Relaxed point defects in Sc3O4F (Cmc21)

Each is one defect in a periodic cell, named by the atoms that it adds and removes. Nearby atoms may have rearranged, and its site needn't be the most stable one. Unless it was free, the lattice is the bulk crystal's, which may come from another functional.

One interstitial H atom (F10HO40Sc30, charge +1), loosely relaxed in HSE06:
81
Lattice="0 -10.3374 0 0 0 10.4196 -9.9285 -5.1687 0" pbc="T T T"
Sc -7.943 -11.95 0.548
Sc -2.033 -6.8 0.549
Sc -3.993 -11.979 0.558
Sc -5.983 -6.808 0.558
Sc -0.027 -1.636 0.558
O -5.981 -12.545 0.726
O -7.973 -7.365 0.725
O -3.997 -7.378 0.724
O -0.02 -7.344 0.722
O -2.008 -2.206 0.728
F -7.953 -9.952 1.234
F -4.01 -9.969 1.239
F -5.939 -4.799 1.247
F -2.014 -4.799 1.237
F -0.076 -9.946 1.27
O -7.972 -12.758 2.576
Sc -7.957 -8.338 2.638
Sc -4.004 -8.332 2.64
Sc -0.011 -8.244 2.567
O -5.983 -7.624 2.592
O -1.997 -7.641 2.588
Sc -5.992 -3.155 2.637
Sc -2.025 -3.168 2.637
O -4.007 -2.47 2.596
O -0.026 -2.466 2.598
O -9.438 -14.988 4.001
O -7.973 -9.793 4.027
O -3.964 -9.788 4.023
H -8.458 -4.675 3.991
O -6.235 -4.623 4.024
O -2.015 -4.622 4.025
O -5.986 -12.289 4.38
Sc -7.964 -11.721 4.423
Sc -4.003 -11.729 4.417
O -0.027 -7.165 4.378
O -7.965 -7.133 4.394
O -3.992 -7.105 4.375
Sc -5.982 -6.57 4.42
Sc -2.011 -6.562 4.417
O -2.007 -1.933 4.377
Sc -0.021 -1.513 4.445
Sc -7.946 -8.726 5.783
Sc -3.997 -8.717 5.769
Sc -2.034 -3.558 5.775
Sc -5.992 -3.541 5.781
Sc -0.011 -8.662 5.865
O -1.996 -8.166 5.918
O -5.977 -8.147 5.928
O -4.005 -2.988 5.916
O -0.025 -2.984 5.921
O -7.97 -13.305 5.955
F -7.962 -10.727 6.449
F -4.019 -10.728 6.444
F -5.893 -5.553 6.436
F -2.001 -5.569 6.443
F -0.163 -0.368 6.377
O -5.981 -13.07 7.796
O -7.975 -7.88 7.788
O -3.992 -7.902 7.793
O -0.023 -7.888 7.794
O -2.011 -2.737 7.788
Sc -3.996 -12.361 7.855
Sc -7.945 -12.345 7.871
Sc -5.975 -7.186 7.856
Sc -2.032 -7.188 7.861
Sc -0.037 -2.014 7.858
O -7.958 -10.883 9.23
O -3.99 -10.906 9.234
O -5.997 -5.73 9.235
O -2.021 -5.731 9.23
O -0.016 -0.55 9.231
O -7.969 -13.563 9.597
Sc -4.001 -8.968 9.627
Sc -0.026 -8.953 9.63
Sc -7.967 -8.942 9.622
O -5.982 -8.401 9.585
O -2.008 -8.401 9.592
Sc -5.977 -3.794 9.63
Sc -2.016 -3.79 9.626
O -3.996 -3.237 9.589
O -0.029 -3.221 9.584

One interstitial H atom (F10HO40Sc30, atomic moments summing to 0.5 μB), loosely relaxed in HSE06:
81
Lattice="0 -10.3374 0 0 0 10.4196 -9.9285 -5.1687 0" pbc="T T T"
Sc -7.983 -11.976 0.568
Sc -4.002 -11.982 0.557
Sc -5.992 -6.814 0.559
Sc -2.019 -6.817 0.567
Sc -0.039 -1.65 0.555
O -5.991 -12.544 0.717
O -7.981 -7.375 0.72
O -4.008 -7.38 0.713
O -0.034 -7.402 0.737
O -2.021 -2.217 0.717
F -7.99 -9.96 1.237
F -4.017 -9.971 1.238
F -5.962 -4.798 1.246
F -2.01 -4.801 1.238
F -0.086 -9.993 1.267
O -7.96 -12.754 2.578
Sc -0.032 -8.36 2.641
Sc -7.982 -8.326 2.649
Sc -4.004 -8.326 2.642
O -5.993 -7.619 2.585
O -2.03 -7.607 2.579
Sc -2.02 -3.161 2.646
Sc -5.996 -3.139 2.635
O -4.01 -2.459 2.587
O -0.038 -2.435 2.589
O -9.078 -14.972 4.005
O -7.989 -9.793 4.023
O -4.045 -9.776 4.027
H -8.095 -4.646 4.011
O -6.199 -4.619 4.024
O -2.018 -4.625 4.021
O -5.982 -12.282 4.38
Sc -7.977 -11.729 4.415
Sc -3.996 -11.716 4.415
O -0.034 -7.161 4.374
O -7.966 -7.135 4.383
O -4.006 -7.098 4.378
Sc -5.991 -6.576 4.422
Sc -2.013 -6.571 4.412
O -2.023 -1.951 4.373
Sc -0.037 -1.364 4.411
Sc -7.982 -8.705 5.764
Sc -4.001 -8.706 5.771
Sc -0.024 -8.703 5.787
Sc -5.994 -3.526 5.784
Sc -2.016 -3.541 5.759
O -5.992 -8.14 5.933
O -2.031 -8.123 5.943
O -4.006 -2.98 5.923
O -0.036 -2.947 5.914
O -7.957 -13.281 5.958
F -4.003 -10.721 6.449
F -5.928 -5.546 6.442
F -0.101 -0.368 6.404
F -7.989 -10.709 6.455
F -1.988 -5.547 6.453
O -5.989 -13.065 7.802
O -7.983 -7.891 7.793
O -4.009 -7.898 7.803
O -0.035 -7.91 7.796
O -2.019 -2.735 7.792
Sc -0.04 -2.022 7.847
Sc -7.978 -12.355 7.859
Sc -4.001 -12.365 7.852
Sc -5.99 -7.193 7.854
Sc -2.021 -7.195 7.854
O -7.985 -10.9 9.24
O -4 -10.908 9.232
O -6.004 -5.733 9.235
O -2.018 -5.739 9.238
O -0.024 -0.565 9.229
O -7.98 -13.576 9.594
Sc -7.982 -8.96 9.624
Sc -4.009 -8.964 9.626
Sc -0.04 -8.965 9.626
O -5.997 -8.41 9.587
O -2.021 -8.414 9.592
Sc -5.991 -3.793 9.628
Sc -2.022 -3.801 9.624
O -4.005 -3.243 9.587
O -0.038 -3.238 9.58

One interstitial H atom (F10HO40Sc30, charge -1), loosely relaxed in HSE06:
81
Lattice="0 -10.3374 0 0 0 10.4196 -9.9285 -5.1687 0" pbc="T T T"
Sc -7.969 -11.986 0.567
Sc -3.993 -11.987 0.567
Sc -2.025 -6.8 0.575
Sc -0.007 -1.628 0.574
O -5.981 -12.557 0.726
O -7.964 -7.384 0.749
O -3.989 -7.405 0.745
O -0.028 -7.382 0.724
Sc -5.974 -6.622 0.656
O -2.006 -2.211 0.723
F -0.191 -9.962 1.243
F -1.827 -4.794 1.245
H -7.079 -4.722 1.162
F -7.963 -9.971 1.262
F -4.005 -9.978 1.263
F -4.854 -4.805 1.271
Sc -5.981 -3.349 2.533
O -7.975 -12.786 2.585
Sc -0.013 -8.332 2.647
O -5.981 -7.603 2.615
O -2.009 -7.617 2.601
Sc -2.02 -3.163 2.645
O -3.987 -2.445 2.584
O -0.024 -2.445 2.6
Sc -7.96 -8.318 2.656
Sc -4.001 -8.322 2.655
O -7.948 -9.789 4.033
O -4.014 -9.79 4.034
O -0.021 -9.787 4.036
O -6.003 -4.661 4.043
O -2.016 -4.618 4.036
O -5.981 -12.329 4.36
Sc -7.937 -11.747 4.388
Sc -4.025 -11.747 4.388
O -7.972 -7.119 4.406
O -3.992 -7.118 4.405
O -0.02 -7.11 4.389
Sc -5.982 -6.58 4.45
Sc -2.006 -6.561 4.423
O -2.015 -1.942 4.39
Sc -0.029 -1.391 4.424
Sc -7.965 -8.719 5.784
Sc -3.998 -8.72 5.783
Sc -0.02 -8.699 5.776
Sc -5.984 -3.542 5.764
Sc -2.016 -3.532 5.776
O -7.966 -13.31 5.935
O -2.012 -8.147 5.942
O -3.999 -2.976 5.935
O -0.024 -2.975 5.942
O -5.982 -8.153 5.959
F -7.952 -10.72 6.454
F -4.008 -10.722 6.457
F -5.973 -5.559 6.472
F -2.005 -5.553 6.458
F -0.025 -0.38 6.46
O -5.984 -13.067 7.801
O -7.964 -7.895 7.809
O -3.999 -7.894 7.809
O -0.032 -7.884 7.795
O -2.005 -2.722 7.799
Sc -4.015 -12.359 7.87
Sc -7.951 -12.35 7.866
Sc -5.981 -7.187 7.902
Sc -2.017 -7.194 7.872
Sc -0.019 -2.027 7.872
O -7.948 -10.88 9.25
O -4.01 -10.888 9.248
O -9.925 -5.727 9.241
O -2.041 -5.728 9.244
O -5.982 -5.715 9.258
O -7.982 -13.535 9.559
Sc -0.022 -8.95 9.631
O -5.979 -8.361 9.628
O -2.014 -8.403 9.596
Sc -2.012 -3.783 9.636
O -3.987 -3.209 9.57
O -0.017 -3.23 9.599
Sc -7.941 -8.937 9.663
Sc -4.019 -8.942 9.66
Sc -5.993 -3.803 9.717
